Relaxed point defects in Bi25VO40 (C2)

Each is one defect in a periodic cell, named by the atoms that it adds and removes. Nearby atoms may have rearranged, and its site needn't be the most stable one. Unless it was free, the lattice is the bulk crystal's, which may come from another functional.

One O vacancy (Bi25O39V, charge +2), loosely relaxed in r2SCAN:
65
Lattice="7.2956 -5.1398 0.0054 7.2956 5.1398 0.0054 0.0031 0 14.5606" pbc="T T T"
O 10.044 -3.183 0.007
Bi 7.454 4.982 0.009
O 12.801 -0.902 0.154
O 9.984 -0.024 0.88
Bi 3.792 0.248 1.095
Bi 8.664 -1.941 1.175
O 7.25 -3.865 1.539
Bi 8.474 1.705 1.508
O 5.408 1.432 1.78
O 5.512 -1.288 1.95
Bi 4.837 -3.269 2.158
Bi 5.075 3.387 2.526
O 10.031 2.558 2.624
O 9.904 -2.574 2.756
O 7.269 3.238 2.774
O 8.122 0.138 2.898
Bi 1.035 -0.177 3.66
Bi 6.234 -0.225 3.762
O 7.302 -2.016 4.429
O 13.745 0.107 4.564
O 4.653 2.587 4.587
O 4.579 -2.518 4.665
Bi 9.496 -1.801 4.782
Bi 9.844 1.884 5.068
O 9.046 3.802 5.393
O 9.181 -3.726 5.56
O 7.308 1.01 5.837
Bi 6.136 -3.29 5.861
Bi 3.631 0.304 6.241
Bi 5.8 3.351 6.174
O 11.804 -0.029 6.437
O 5.934 -0.968 7.31
O 8.763 -0.934 7.291
V 7.338 0.05 7.28
O 4.353 2.098 7.302
O 10.219 2.12 7.262
O 2.758 -0.032 8.124
Bi 10.951 0.318 8.337
Bi 8.735 3.365 8.337
Bi 8.436 -3.266 8.728
O 7.329 1.086 8.658
O 5.425 -3.687 8.949
O 5.506 3.829 9.163
Bi 4.773 1.904 9.489
Bi 5.174 -1.754 9.718
O 10.021 -2.561 9.924
O 0.831 0.118 10.005
O 9.861 2.581 9.957
O 7.295 -2.002 10.175
Bi 13.544 -0.149 10.926
Bi 8.397 -0.165 10.957
O 6.464 0.138 11.738
O 7.271 3.222 11.747
O 4.637 -2.482 11.752
O 4.516 2.558 11.939
Bi 9.522 3.27 11.935
Bi 9.75 -3.284 12.329
O 9.032 -1.354 12.675
O 9.164 1.375 12.711
O 7.154 -3.976 12.963
Bi 6.102 1.793 13.086
Bi 5.896 -1.9 13.332
Bi 10.984 0.187 13.61
O 4.609 -0.01 13.746
O 4.409 -3.041 14.538

One V vacancy (Bi25O40, charge -5), relaxed in r2SCAN:
65
Lattice="7.2956 -5.1398 0.0054 7.2956 5.1398 0.0054 0.0031 0 14.5606" pbc="T T T"
O 9.934 -3.25 0.006
O 12.64 -1.223 0.041
Bi 7.289 5.113 0.004
O 10.007 -0.019 0.785
Bi 3.611 0.138 1.062
Bi 8.651 -1.861 1.214
Bi 8.51 1.89 1.308
O 7.329 -3.769 1.782
O 5.366 1.435 1.816
O 5.464 -1.321 1.949
Bi 4.889 -3.271 2.306
Bi 5.005 3.389 2.409
O 7.304 3.442 2.442
O 10.03 2.513 2.591
O 9.946 -2.446 2.733
O 8.079 0.152 2.68
Bi 1.091 -0.036 3.641
Bi 6.307 -0.01 3.781
O 4.57 -2.642 4.608
O 13.825 0.058 4.559
O 4.669 2.685 4.573
O 7.312 -1.759 4.737
Bi 9.552 -1.783 5.028
O 7.314 1.57 5.086
Bi 9.565 1.776 5.06
O 9.139 3.797 5.343
O 1.932 1.354 5.416
Bi 6.014 -3.213 6.004
Bi 6.064 3.221 6.031
Bi 3.772 0.018 6.31
O 11.898 0.006 6.485
O 5.063 -1.572 7.291
O 9.542 -1.583 7.307
O 4.882 1.738 7.274
O 9.725 1.748 7.273
O 2.7 0.008 8.09
Bi 10.831 0.028 8.265
Bi 8.556 3.241 8.532
Bi 8.557 -3.198 8.574
O 5.4 -3.791 9.145
O 5.412 3.79 9.233
O 7.273 1.608 9.475
Bi 5.028 1.762 9.491
Bi 5.041 -1.793 9.561
O 7.288 -1.727 9.848
O 10.014 -2.67 9.966
O 0.768 0.039 10.015
O 9.932 2.669 10.001
Bi 8.284 0.028 10.793
Bi 13.503 -0.059 10.937
O 4.657 -2.445 11.846
O 6.507 0.164 11.888
O 4.559 2.526 11.97
O 7.293 3.419 12.155
Bi 9.582 3.402 12.17
Bi 9.703 -3.26 12.252
O 9.12 -1.31 12.623
O 7.269 -3.799 12.763
O 9.241 1.442 12.75
Bi 6.055 1.88 13.271
Bi 5.958 -1.866 13.355
Bi 10.974 0.131 13.508
O 4.585 -0.038 13.786
O 1.958 -1.229 14.546
O 4.688 -3.265 14.555

One Bi vacancy (Bi24O40V, charge -3), loosely relaxed in r2SCAN:
65
Lattice="7.2956 -5.1398 0.0054 7.2956 5.1398 0.0054 0.0031 0 14.5606" pbc="T T T"
O 9.871 -3.239 0.046
O 12.627 -1.177 0.059
Bi 7.329 5.034 0.077
O 9.992 -0.02 0.863
Bi 3.614 0.089 0.998
Bi 8.585 -1.895 1.335
Bi 8.514 1.823 1.374
O 7.278 -3.755 1.718
O 5.366 1.397 1.765
O 5.501 -1.331 1.935
Bi 4.924 -3.311 2.222
Bi 5.05 3.336 2.426
O 7.288 3.387 2.511
O 10.052 2.494 2.639
O 9.904 -2.518 2.835
O 8.037 0.255 2.836
Bi 6.166 -0.103 3.729
Bi 1.14 -0.213 3.753
O 7.327 -1.859 4.442
O 13.765 0.067 4.483
O 4.743 2.562 4.528
O 4.633 -2.571 4.568
Bi 9.583 -2.032 4.993
Bi 9.948 1.781 5.055
O 8.799 3.504 5.312
O 8.77 -3.852 5.536
Bi 6.287 -3.286 5.787
O 7.145 0.939 5.813
Bi 5.802 3.31 6.159
O 11.9 0.027 6.371
O 10.349 2.123 7.222
O 8.847 -0.814 7.266
V 7.313 0.011 7.264
O 4.113 2.577 7.312
O 6.09 -1.189 7.389
Bi 11.028 0.207 8.278
Bi 9.026 3.536 8.31
O 2.897 0.155 8.508
O 7.195 1.063 8.61
Bi 8.495 -3.342 8.734
O 5.449 -3.745 9.035
Bi 4.614 1.852 9.249
O 5.517 3.824 9.251
Bi 5.173 -1.776 9.696
O 9.92 2.56 9.945
O 9.987 -2.468 9.954
O 0.754 0.163 10.082
O 7.31 -1.971 10.167
Bi 8.39 -0.125 10.93
Bi 13.48 -0.17 10.971
O 4.718 -2.464 11.775
O 6.493 0.18 11.759
O 7.28 3.308 11.941
O 4.471 2.537 12.023
Bi 9.538 3.328 12.078
Bi 9.676 -3.305 12.367
O 9.017 -1.337 12.642
O 9.221 1.367 12.669
O 7.263 -3.868 12.922
Bi 6.038 1.81 13.186
Bi 5.996 -1.913 13.334
Bi 11.003 0.093 13.603
O 4.611 -0.022 13.73
O 4.658 -3.228 14.523
O 2.043 -1.265 14.456

One interstitial O atom (Bi25O41V, charge -2), loosely relaxed in r2SCAN:
67
Lattice="7.2956 -5.1398 0.0054 7.2956 5.1398 0.0054 0.0031 0 14.5606" pbc="T T T"
O 9.878 -3.286 0.019
O 12.731 -1.166 0.039
Bi 7.376 4.997 0.087
O 10.063 0 0.838
Bi 3.64 0.029 0.994
Bi 8.609 -1.852 1.219
Bi 8.619 1.812 1.27
O 7.265 -3.723 1.689
O 5.412 1.316 1.772
O 5.449 -1.318 1.87
O 7.471 3.807 2.039
Bi 4.949 -3.303 2.226
O 10.058 2.507 2.602
Bi 5.277 3.232 2.638
O 9.77 -2.526 2.811
O 8.152 0.088 2.768
Bi 1.023 0.072 3.557
Bi 6.244 0.052 3.617
O 6.7 2.328 4.006
O 7.215 -2.048 4.417
O 13.723 0.117 4.48
O 4.489 -2.608 4.64
O 4.25 2.623 4.748
Bi 9.387 -1.698 4.787
Bi 9.694 1.954 4.963
O 1.758 -1.233 5.278
O 9.1 -3.625 5.675
Bi 6.082 -3.29 5.825
O 7.351 0.902 6.047
Bi 5.874 3.206 5.987
Bi 3.564 0.38 6.201
O 11.886 -0.057 6.438
O 10.166 2.066 7.205
O 5.902 -1.05 7.427
O 4.471 1.996 7.364
O 8.739 -1.033 7.479
V 7.313 -0.046 7.457
O 2.734 -0.07 8.098
Bi 11.003 0.287 8.294
Bi 8.773 3.312 8.402
Bi 8.369 -3.257 8.729
O 7.296 1.003 8.835
O 5.423 -3.679 8.98
O 5.487 3.8 9.283
Bi 4.754 1.879 9.554
Bi 5.096 -1.763 9.767
O 9.989 -2.599 9.907
O 0.799 0.099 10.005
O 9.944 2.557 9.955
O 7.272 -1.951 10.141
Bi 8.422 -0.111 10.973
Bi 13.579 -0.14 11.033
O 4.692 -2.513 11.808
O 6.507 0.177 11.773
O 4.495 2.542 12
O 7.304 3.307 11.976
Bi 9.576 3.305 12.178
Bi 9.624 -3.345 12.374
O 7.277 -3.787 12.71
O 9.037 -1.364 12.674
O 9.229 1.332 12.7
Bi 6.021 1.797 13.223
Bi 6.037 -1.949 13.318
Bi 11.087 0.052 13.584
O 4.586 -0.033 13.703
O 4.741 -3.301 14.521
O 2.112 -1.474 14.468

One interstitial V atom (Bi25O40V2, charge +5), loosely relaxed in r2SCAN:
67
Lattice="7.2956 -5.1398 0.0054 7.2956 5.1398 0.0054 0.0031 0 14.5606" pbc="T T T"
O 4.598 -3.199 0.009
O 1.777 -1.072 0.048
O 2.75 1.9 0.042
Bi 14.444 -0.033 0.068
O 10.06 -0.391 0.729
V 10.996 -2.141 0.967
Bi 3.624 -0.191 0.967
Bi 8.075 -1.562 1.413
Bi 8.549 2.014 1.381
O 7.34 -3.747 1.681
O 4.796 1.949 1.852
O 5.648 -1.275 2.03
Bi 4.926 -3.255 2.212
O 10.173 2.723 2.488
O 9.779 -2.128 2.613
O 7.965 0.275 2.759
O 7.483 3.318 2.77
Bi 5.462 3.795 3.19
Bi 1.282 0.032 3.697
Bi 6.238 -0.096 3.939
O 7.36 -1.903 4.45
O 13.925 0.12 4.543
O 4.633 -2.525 4.657
O 4.977 2.562 4.769
Bi 9.498 -1.702 4.889
Bi 9.864 1.96 5.061
O 1.879 -1.241 5.37
O 9.255 -3.7 5.465
O 7.441 0.954 5.756
Bi 6.153 -3.261 5.897
Bi 3.668 0.257 6.294
O 11.905 -0.054 6.461
Bi 5.866 3.315 6.601
O 5.954 -1.001 7.116
O 8.788 -1.055 7.185
V 7.38 -0.028 7.195
O 10.245 2.097 7.227
O 4.295 2.087 7.37
O 2.786 -0.063 8.166
Bi 10.957 0.326 8.334
Bi 8.799 3.326 8.442
O 7.345 0.974 8.583
Bi 8.414 -3.352 8.712
O 5.45 -3.745 8.939
O 5.531 3.72 9.146
Bi 4.757 1.795 9.58
Bi 5.103 -1.842 9.781
O 9.987 -2.655 9.947
O 0.834 0.074 10.03
O 9.933 2.509 10.006
O 7.306 -2.031 10.128
Bi 8.312 -0.198 10.802
Bi 13.531 -0.232 10.92
O 6.406 0.063 11.647
O 4.667 -2.631 11.755
O 7.269 3.159 11.758
O 4.528 2.435 11.852
Bi 9.449 3.327 12.041
Bi 9.677 -3.293 12.167
O 9.13 -1.306 12.532
O 7.328 -3.966 12.904
O 9.062 1.432 12.884
Bi 6.086 1.679 13.052
Bi 5.96 -1.98 13.259
Bi 10.814 0.242 13.354
O 4.626 -0.164 13.71
O 12.181 -1.502 14.441

One interstitial V atom (Bi25O40V2, charge +4, atomic moments summing to 0.9 μB), loosely relaxed in r2SCAN:
67
Lattice="7.2956 -5.1398 0.0054 7.2956 5.1398 0.0054 0.0031 0 14.5606" pbc="T T T"
O 1.822 -1.11 0.075
Bi 14.467 -0.065 0.073
O 10.009 -0.322 0.677
V 10.925 -2.096 0.91
Bi 3.67 -0.14 1.008
Bi 8.082 -1.585 1.422
Bi 8.574 1.986 1.358
O 7.338 -3.761 1.699
O 4.921 1.912 1.744
O 5.636 -1.308 2.036
Bi 4.934 -3.301 2.201
O 10.179 2.657 2.512
O 9.799 -2.155 2.621
O 7.978 0.237 2.772
O 7.509 3.26 2.808
Bi 5.432 3.62 3.073
Bi 1.225 0.004 3.704
Bi 6.235 -0.13 3.93
O 7.363 -1.923 4.461
O 13.892 0.103 4.553
O 4.637 -2.542 4.659
O 4.913 2.526 4.761
Bi 9.513 -1.71 4.875
Bi 9.866 1.952 5.055
O 1.883 -1.25 5.376
O 9.252 -3.7 5.478
O 7.417 0.958 5.755
Bi 6.155 -3.3 5.889
Bi 3.666 0.263 6.289
O 11.88 -0.054 6.47
Bi 5.848 3.318 6.55
O 5.963 -0.997 7.15
O 8.798 -1.025 7.2
V 7.379 -0.013 7.204
O 10.229 2.098 7.235
O 4.298 2.088 7.369
O 2.779 -0.052 8.159
Bi 10.947 0.337 8.347
Bi 8.789 3.342 8.444
O 7.343 1.002 8.584
Bi 8.413 -3.313 8.709
O 5.437 -3.718 8.937
O 5.535 3.738 9.146
Bi 4.763 1.819 9.586
Bi 5.107 -1.808 9.775
O 9.992 -2.631 9.936
O 0.831 0.105 10.019
O 9.923 2.535 10.01
O 7.301 -2.003 10.129
Bi 8.311 -0.161 10.857
Bi 13.541 -0.2 10.928
O 6.402 0.093 11.684
O 4.679 -2.586 11.754
O 7.257 3.196 11.782
O 4.505 2.442 11.861
Bi 9.446 3.324 12.07
Bi 9.654 -3.305 12.167
O 9.095 -1.329 12.543
O 7.307 -4.002 12.887
O 9.049 1.426 12.866
Bi 6.053 1.73 13.101
Bi 5.977 -1.963 13.265
Bi 10.877 0.235 13.343
O 4.665 -0.161 13.75
O 12.247 -1.339 14.455
O 4.632 -3.218 14.556
O 2.744 1.86 14.553

One interstitial Bi atom (Bi26O40V, charge +5), loosely relaxed in r2SCAN:
67
Lattice="7.2956 -5.1398 0.0054 7.2956 5.1398 0.0054 0.0031 0 14.5606" pbc="T T T"
Bi 7.309 4.948 0.214
O 3.125 2.142 0.32
O 10.182 -0.099 0.802
Bi 8.575 -1.637 1.143
Bi 3.749 -0.123 1.089
Bi 8.702 1.853 1.166
O 7.338 -3.752 1.557
Bi 11.759 -1.981 1.772
O 5.557 -1.471 1.866
O 7.364 3.622 1.987
O 5.217 1.185 2.099
Bi 12.134 1.703 2.194
O 10.13 2.496 2.543
O 8.036 0.158 2.57
O 9.75 -2.292 2.844
Bi 6.255 -0.353 3.602
Bi 8.466 -4.273 3.651
Bi 6.879 3.169 4.101
O 7.434 -2.316 4.327
O 13.849 0.135 4.478
O 4.631 -2.461 4.617
Bi 9.807 -1.559 5.036
Bi 9.912 1.937 5.032
O 4.656 2.847 4.981
O 8.829 3.749 5.023
O 9.366 -3.573 5.614
O 7.406 1.077 5.768
Bi 6.111 -3.181 5.929
Bi 3.718 0.328 6.347
O 11.686 0.043 6.619
Bi 5.584 3.465 6.93
O 5.988 -1.016 7.039
O 8.817 -0.903 7.215
V 7.37 0.052 7.172
O 10.237 2.272 7.203
O 4.189 2.021 7.598
O 2.687 -0.055 8.139
Bi 8.708 3.359 8.407
Bi 10.763 0.577 8.491
O 7.283 0.996 8.596
Bi 8.515 -3.363 8.846
O 5.402 -3.734 9.027
O 5.357 3.734 9.282
Bi 4.771 1.772 9.813
Bi 5.193 -1.819 9.857
O 9.922 2.504 9.903
O 0.793 -0.001 10.001
O 9.996 -2.817 10.248
O 7.308 -2.134 10.318
Bi 8.383 -0.322 10.999
Bi 13.543 -0.219 10.999
O 7.264 3.078 11.68
O 4.656 -2.606 11.805
O 6.457 0.044 11.755
O 4.587 2.483 12.035
Bi 9.457 3.297 11.96
Bi 9.851 -3.336 12.584
O 9.104 -1.374 12.801
O 9.147 1.366 12.775
O 7.273 -4.163 13.069
Bi 6.224 1.706 13.135
Bi 5.903 -1.955 13.374
Bi 10.969 0.237 13.389
O 4.678 -0.112 13.777
O 1.766 -1.172 14.337
O 12.821 -1.148 14.387
O 11.765 1.973 14.564

One interstitial Bi atom (Bi26O40V, charge +3), loosely relaxed in r2SCAN:
67
Lattice="7.2956 -5.1398 0.0054 7.2956 5.1398 0.0054 0.0031 0 14.5606" pbc="T T T"
O 12.455 -1.473 0.064
O 2.67 1.806 0.074
O 10.127 -0.226 0.89
Bi 3.648 -0.062 0.947
Bi 8.549 -1.972 0.989
Bi 8.752 1.872 1.245
O 7.475 -3.892 1.588
O 5.754 -1.456 1.822
O 5.118 1.334 1.985
Bi 5.047 -3.441 2.114
Bi 11.806 -1.802 2.097
O 7.622 3.63 2.227
O 10.315 2.463 2.483
O 9.743 -2.405 2.729
O 7.862 0.842 3.16
Bi 1.236 0.314 3.433
Bi 6.05 -0.388 3.653
Bi 6.999 2.679 4.118
O 7.381 -1.983 4.353
O 13.939 0.218 4.398
O 4.747 -2.457 4.627
Bi 9.549 -1.649 4.93
O 8.862 3.537 4.874
Bi 10.121 1.799 5
O 4.383 2.574 5.076
O 9.114 -3.655 5.553
Bi 6.338 -3.286 5.815
O 7.22 1.121 5.935
Bi 3.669 0.51 6.271
O 11.718 0.156 6.528
Bi 5.474 3.474 6.786
O 8.715 -0.99 7.143
O 10.167 2.285 7.152
O 5.892 -0.921 7.318
V 7.318 0.047 7.291
O 4.076 2.121 7.642
O 2.636 0.002 8.08
Bi 8.679 3.419 8.401
Bi 10.782 0.667 8.46
Bi 8.518 -3.278 8.749
O 7.437 0.955 8.74
O 5.39 -3.637 8.96
O 5.5 3.746 9.229
Bi 5.201 -1.708 9.774
Bi 4.757 1.866 9.821
O 9.914 2.523 9.853
O 0.82 0.085 9.98
O 9.986 -2.626 10.12
O 7.305 -2.042 10.218
Bi 8.409 -0.239 10.989
Bi 13.588 -0.127 10.993
O 4.689 -2.61 11.726
O 6.468 0.112 11.706
O 7.277 3.256 11.918
O 4.531 2.49 12.024
Bi 9.534 3.21 12.082
Bi 9.658 -3.445 12.381
O 7.348 -3.985 12.829
O 9.038 -1.458 12.776
O 9.187 1.271 12.773
Bi 6.094 1.69 13.2
Bi 5.977 -2.027 13.254
Bi 10.978 -0.047 13.497
O 4.645 -0.12 13.689
O 1.947 -1.354 14.396
O 12.023 1.751 14.505
Bi 7.265 4.838 14.557

O in place of one V atom (Bi25O41, charge +1, atomic moments summing to 1.7 μB), loosely relaxed in r2SCAN:
66
Lattice="7.2956 -5.1398 0.0054 7.2956 5.1398 0.0054 0.0031 0 14.5606" pbc="T T T"
Bi 7.278 -5.056 0.016
O 1.626 -1.086 0.034
O 12.926 -1.079 0.05
O 10.009 0.053 0.817
Bi 3.656 0.313 1.065
Bi 8.772 -1.752 1.239
Bi 8.346 1.92 1.503
O 7.282 -3.87 1.665
O 5.386 1.424 1.882
O 5.499 -1.341 1.994
Bi 4.728 -3.288 2.179
O 9.998 2.603 2.617
O 10.008 -2.496 2.746
Bi 5.008 3.345 2.652
O 8.101 0.158 2.839
O 7.28 3.25 2.922
Bi 6.219 -0.217 3.681
Bi 1.088 -0.081 3.765
O 4.498 -2.613 4.606
O 7.269 -1.953 4.636
O 13.801 0.168 4.696
O 4.709 2.643 4.691
Bi 9.477 -1.765 5.085
Bi 9.758 1.865 5.054
O 9.082 3.803 5.434
O 1.966 1.341 5.532
Bi 5.981 -3.198 5.96
O 7.308 1.106 6.108
Bi 3.785 0.2 6.235
Bi 5.858 3.41 6.293
O 11.823 0.016 6.468
O 10.042 1.958 7.229
O 5.308 -1.561 7.256
O 9.417 -1.437 7.304
O 7.295 0.369 7.267
O 4.556 1.934 7.312
O 2.858 -0.029 8.103
Bi 10.748 0.171 8.29
Bi 8.751 3.47 8.338
O 7.281 1.134 8.402
Bi 8.522 -3.14 8.551
O 12.713 1.303 9.049
O 5.508 3.738 9.094
Bi 4.775 1.828 9.508
Bi 5.128 -1.846 9.556
O 10.048 -2.618 9.917
O 0.85 0.072 9.936
O 9.869 2.603 9.906
O 7.326 -1.918 9.993
Bi 13.529 -0.139 10.762
Bi 8.352 -0.168 10.896
O 7.285 3.146 11.653
O 4.612 -2.45 11.773
O 6.463 0.149 11.755
O 4.549 2.58 11.919
Bi 9.506 3.354 11.908
Bi 9.796 -3.279 12.324
O 9.069 -1.321 12.569
O 9.212 1.418 12.69
O 7.288 -3.925 12.892
Bi 6.167 1.894 13.082
Bi 5.834 -1.747 13.315
Bi 10.913 0.294 13.491
O 4.571 0.028 13.75
O 4.51 -3.088 14.532
O 10.064 -3.099 14.545

O in place of one V atom (Bi25O41, charge -1, atomic moments summing to 1.7 μB), loosely relaxed in r2SCAN:
66
Lattice="7.2956 -5.1398 0.0054 7.2956 5.1398 0.0054 0.0031 0 14.5606" pbc="T T T"
O 4.61 -3.182 0.018
O 12.822 -1.167 0.01
O 1.752 -1.133 0.029
O 10.025 -0.01 0.812
Bi 3.592 0.232 1.037
Bi 8.726 -1.8 1.253
Bi 8.451 1.919 1.436
O 7.298 -3.833 1.739
O 5.368 1.388 1.851
O 5.531 -1.351 2.011
Bi 4.854 -3.317 2.245
O 10.067 2.549 2.617
Bi 5.038 3.326 2.581
O 9.997 -2.485 2.749
O 8.111 0.165 2.804
O 7.315 3.226 2.816
Bi 6.223 -0.143 3.646
Bi 1.046 -0.082 3.759
O 13.749 0.094 4.625
O 4.756 2.615 4.636
O 4.532 -2.577 4.654
O 7.264 -1.862 4.655
Bi 9.465 -1.779 5.069
Bi 9.808 1.865 5.06
O 9.054 3.77 5.432
O 9.194 -3.784 5.538
Bi 6.035 -3.111 6.045
O 7.344 1.153 6.143
Bi 5.865 3.485 6.192
Bi 3.835 0.167 6.274
O 11.765 -0.009 6.448
O 5.223 -1.395 7.276
O 9.369 -1.412 7.312
O 7.282 0.396 7.281
O 4.565 1.953 7.302
O 10.048 1.969 7.251
O 2.809 0.002 8.106
Bi 10.754 0.167 8.29
O 7.296 1.136 8.434
Bi 8.726 3.48 8.353
Bi 8.521 -3.118 8.522
O 5.401 -3.79 9.018
O 5.502 3.769 9.135
Bi 5.108 -1.793 9.512
Bi 4.775 1.855 9.493
O 10.042 -2.608 9.902
O 7.315 -1.862 9.937
O 0.832 0.082 9.939
O 9.829 2.614 9.926
Bi 13.539 -0.097 10.809
Bi 8.352 -0.143 10.914
O 4.585 -2.481 11.817
O 6.467 0.157 11.763
O 7.266 3.202 11.752
O 4.515 2.559 11.936
Bi 9.533 3.332 11.974
Bi 9.726 -3.312 12.308
O 9.051 -1.343 12.56
O 9.23 1.395 12.71
O 7.304 -3.869 12.801
Bi 6.11 1.906 13.13
Bi 5.864 -1.803 13.307
Bi 10.976 0.226 13.524
O 4.557 -0.022 13.754
O 9.989 -3.173 14.536
Bi 7.281 -5.087 14.564

O in place of one V atom (Bi25O41, charge -3), loosely relaxed in r2SCAN:
66
Lattice="7.2956 -5.1398 0.0054 7.2956 5.1398 0.0054 0.0031 0 14.5606" pbc="T T T"
O 4.401 -3.061 0.04
O 10.162 -3.044 0.039
Bi 7.226 5.041 0.271
O 10.031 0.04 0.786
Bi 8.709 -1.772 1.096
Bi 3.647 0.287 1.092
Bi 8.541 1.869 1.259
O 7.332 -3.742 1.672
O 5.327 1.524 1.838
O 5.41 -1.22 1.924
O 7.234 3.664 2.062
Bi 4.779 -3.143 2.354
Bi 12.174 -1.678 2.487
O 8.027 0.212 2.598
O 9.957 2.587 2.619
O 9.902 -2.369 2.722
Bi 6.265 0.052 3.736
Bi 1.153 -0.011 3.757
O 7.241 -1.796 4.502
O 13.806 -0.013 4.508
O 4.659 2.717 4.535
O 4.518 -2.568 4.61
Bi 9.418 -1.773 4.972
O 7.32 1.684 4.953
Bi 9.559 1.787 5.088
O 9.098 -3.78 5.384
O 9.102 3.806 5.397
Bi 6.016 -3.149 5.981
Bi 6.059 3.282 5.986
Bi 3.809 0.003 6.394
O 11.931 0.097 6.48
O 8.7 -1.224 7.204
O 10.039 -1.957 7.304
O 5.108 -1.547 7.311
O 4.952 1.698 7.267
O 9.783 1.831 7.283
O 2.707 -0.046 8.164
Bi 10.9 0.077 8.281
Bi 8.528 3.159 8.504
Bi 8.543 -3.329 8.707
O 12.616 1.316 9.132
O 5.442 3.786 9.252
O 7.25 1.482 9.379
Bi 5.052 1.739 9.45
Bi 5.007 -1.829 9.618
O 7.201 -1.887 10.042
O 9.871 2.589 10.013
O 9.974 -2.644 10.063
O 0.763 0.081 10.112
Bi 8.222 -0.09 10.76
Bi 13.464 -0.14 10.972
O 4.598 -2.519 11.864
O 6.441 0.157 11.862
O 7.252 3.297 11.95
O 4.56 2.575 11.989
Bi 9.478 3.436 12.038
Bi 9.784 -3.199 12.302
O 9.089 -1.271 12.68
O 9.138 1.527 12.838
O 7.151 -4.003 13.162
Bi 6.089 1.838 13.199
Bi 5.818 -1.863 13.423
Bi 10.899 0.333 13.437
O 4.566 0.001 13.789
O 1.742 -0.985 14.444
O 12.721 -1.011 14.529

O in place of one V atom (Bi25O41, charge -5), loosely relaxed in r2SCAN:
66
Lattice="7.2956 -5.1398 0.0054 7.2956 5.1398 0.0054 0.0031 0 14.5606" pbc="T T T"
O 4.734 -3.304 0.049
O 1.934 -1.266 0.015
O 2.636 1.841 0.019
O 12.611 -1.264 0.082
Bi 7.267 5.067 0.102
O 10.027 -0.045 0.817
Bi 3.574 0.112 1.066
Bi 8.646 -1.873 1.23
Bi 8.52 1.87 1.347
O 7.326 -3.771 1.844
O 5.354 1.393 1.846
O 5.475 -1.358 2.032
Bi 4.914 -3.326 2.322
O 7.3 3.547 2.311
Bi 4.974 3.341 2.441
O 10.052 2.481 2.621
O 9.939 -2.483 2.742
O 8.09 0.044 2.681
Bi 6.282 -0.076 3.733
Bi 1.074 -0.026 3.715
O 7.3 2.049 4.447
O 13.8 0.068 4.609
O 4.559 2.7 4.647
O 4.531 -2.674 4.686
O 7.253 -1.882 4.677
Bi 9.493 -1.771 5.062
Bi 9.657 1.827 5.095
O 1.916 -1.31 5.426
O 9.193 -3.775 5.49
O 7.304 1.14 5.685
Bi 6.036 -3.179 6.053
Bi 5.949 3.295 6.087
Bi 3.79 0.066 6.356
O 11.885 -0.066 6.531
O 5.168 -1.481 7.324
O 9.43 -1.521 7.325
O 9.904 1.811 7.329
O 4.718 1.856 7.359
O 2.715 -0.018 8.138
Bi 10.815 0.015 8.321
Bi 8.577 3.204 8.532
Bi 8.569 -3.218 8.602
O 12.674 1.331 9.142
O 5.446 3.775 9.284
O 7.275 1.528 9.424
Bi 5.015 1.756 9.535
Bi 5.036 -1.815 9.579
O 7.272 -1.773 9.908
O 10.019 -2.654 9.984
O 0.78 0.029 10.037
O 9.901 2.619 10.047
Bi 8.253 0.005 10.793
Bi 13.525 -0.079 10.972
O 4.649 -2.491 11.877
O 6.484 0.155 11.895
O 4.547 2.512 12.017
O 7.283 3.367 12.139
Bi 9.566 3.374 12.191
Bi 9.685 -3.282 12.282
O 9.134 -1.326 12.669
O 7.286 -3.822 12.806
O 9.234 1.43 12.826
Bi 6.048 1.853 13.3
Bi 5.976 -1.914 13.36
Bi 10.962 0.096 13.52
O 4.592 -0.078 13.822

O in place of one V atom (Bi25O41, charge -2, atomic moments summing to 0.8 μB), loosely relaxed in r2SCAN:
66
Lattice="7.2956 -5.1398 0.0054 7.2956 5.1398 0.0054 0.0031 0 14.5606" pbc="T T T"
O 4.599 -3.144 0.032
O 12.817 -1.153 0.027
O 1.761 -1.1 0.027
O 9.997 0.024 0.789
Bi 3.598 0.28 1.037
Bi 8.73 -1.811 1.239
Bi 8.453 1.9 1.435
O 7.339 -3.815 1.727
O 5.392 1.406 1.844
O 5.509 -1.326 2.065
Bi 4.822 -3.288 2.299
O 10.056 2.56 2.605
Bi 5.072 3.343 2.586
O 10.017 -2.491 2.719
O 8.128 0.165 2.804
O 7.324 3.191 2.855
Bi 6.259 -0.13 3.69
Bi 1.073 -0.114 3.755
O 13.764 0.09 4.578
O 4.754 2.595 4.625
O 4.507 -2.631 4.667
O 7.266 -1.865 4.666
Bi 9.482 -1.81 5.077
Bi 9.726 1.796 5.145
O 9.069 3.757 5.447
O 1.911 1.321 5.511
Bi 6.027 -3.185 6.025
O 7.405 1.388 6.171
Bi 5.889 3.4 6.206
Bi 3.843 0.096 6.29
O 11.751 -0.013 6.435
O 5.182 -1.479 7.275
O 9.421 -1.487 7.298
O 7.202 0.535 7.332
O 4.573 1.927 7.281
O 10.064 1.95 7.288
O 2.813 -0.026 8.111
Bi 10.763 0.091 8.283
Bi 8.696 3.388 8.332
Bi 8.542 -3.179 8.532
O 7.249 1.311 8.596
O 12.691 1.319 9.039
O 5.472 3.769 9.121
Bi 4.874 1.797 9.436
Bi 5.086 -1.817 9.483
O 10.061 -2.646 9.892
O 7.31 -1.854 9.907
O 9.835 2.606 9.936
O 0.817 0.077 9.966
Bi 8.307 -0.117 10.827
Bi 13.517 -0.113 10.813
O 6.448 0.171 11.74
O 7.262 3.177 11.706
O 4.564 -2.482 11.836
O 4.535 2.577 11.939
Bi 9.505 3.367 11.957
Bi 9.754 -3.262 12.24
O 9.079 -1.3 12.498
O 9.208 1.438 12.729
O 7.267 -3.847 12.789
Bi 6.116 1.888 13.124
Bi 5.858 -1.81 13.308
Bi 10.95 0.283 13.501
O 4.59 0.008 13.766
O 10.006 -3.135 14.515
Bi 7.277 -5.062 14.554
